Relaxed structures: WSeTe on WTe2

In the stack, the two sheets are strained by up to about 3% to share a cell.

The stack (Se13Te37W25), relaxed in r2SCAN+rVV10:
75
Lattice="12.3005 0 0 6.1502 10.6525 0 0 0 24.9834" pbc="T T F"
Te 2.05 0 7.002
Te 8.201 0 7.002
Te 5.125 1.776 7.002
Te 11.275 1.776 7.002
Te 2.05 3.551 7.002
Te 8.2 3.551 7.002
Te 5.125 5.326 7.002
Te 11.276 5.326 7.002
Te 8.2 7.102 7.002
Te 14.35 7.102 7.002
Te 5.125 8.877 7.002
Te 11.275 8.877 7.002
W -0.001 0 8.796
W 6.15 0.001 8.797
W 3.075 1.777 8.799
W 9.224 1.775 8.8
W 6.151 3.551 8.8
W 12.3 3.551 8.8
W 3.075 5.326 8.798
W 9.226 5.326 8.797
W 6.151 7.101 8.799
W 12.301 7.102 8.801
W 9.226 8.878 8.799
W 15.375 8.876 8.8
Te 2.049 0.003 10.59
Te 5.125 1.778 10.597
Te 11.271 1.774 10.594
Te 8.201 3.55 10.598
Te 14.348 3.552 10.597
Te 5.127 5.324 10.597
Te 11.275 5.327 10.599
Te 8.204 7.102 10.593
Te 14.351 7.1 10.599
Te 5.126 8.874 10.591
Te 11.278 8.881 10.596
Te 14.349 10.651 10.597
Te 5.515 0.44 14.507
Te 8.827 1.265 14.506
Te 12.142 2.084 14.511
Te 3.151 2.9 14.508
Te 6.459 3.721 14.505
Te 9.772 4.541 14.506
Te 13.085 5.36 14.505
Te 4.092 6.181 14.507
Te 7.402 6.998 14.512
Te 10.717 7.814 14.508
Te 14.029 8.638 14.506
Te 17.341 9.46 14.513
Te 8.354 10.273 14.515
W 0.31 0.171 16.372
W 3.623 0.989 16.371
W 6.933 1.809 16.368
W 10.246 2.629 16.369
W 13.558 3.448 16.37
W 4.568 4.267 16.369
W 7.879 5.086 16.369
W 11.191 5.905 16.37
W 14.502 6.726 16.369
W 5.513 7.546 16.371
W 8.826 8.363 16.372
W 12.137 9.183 16.37
W 15.449 10.004 16.37
Se 5.514 0.444 17.987
Se 8.826 1.263 17.987
Se 12.138 2.082 17.987
Se 3.149 2.901 17.987
Se 6.461 3.721 17.987
Se 9.771 4.54 17.987
Se 13.084 5.36 17.987
Se 4.095 6.179 17.987
Se 7.406 6.998 17.987
Se 10.718 7.818 17.987
Se 14.03 8.638 17.986
Se 17.342 9.457 17.988
Se 8.352 10.276 17.987
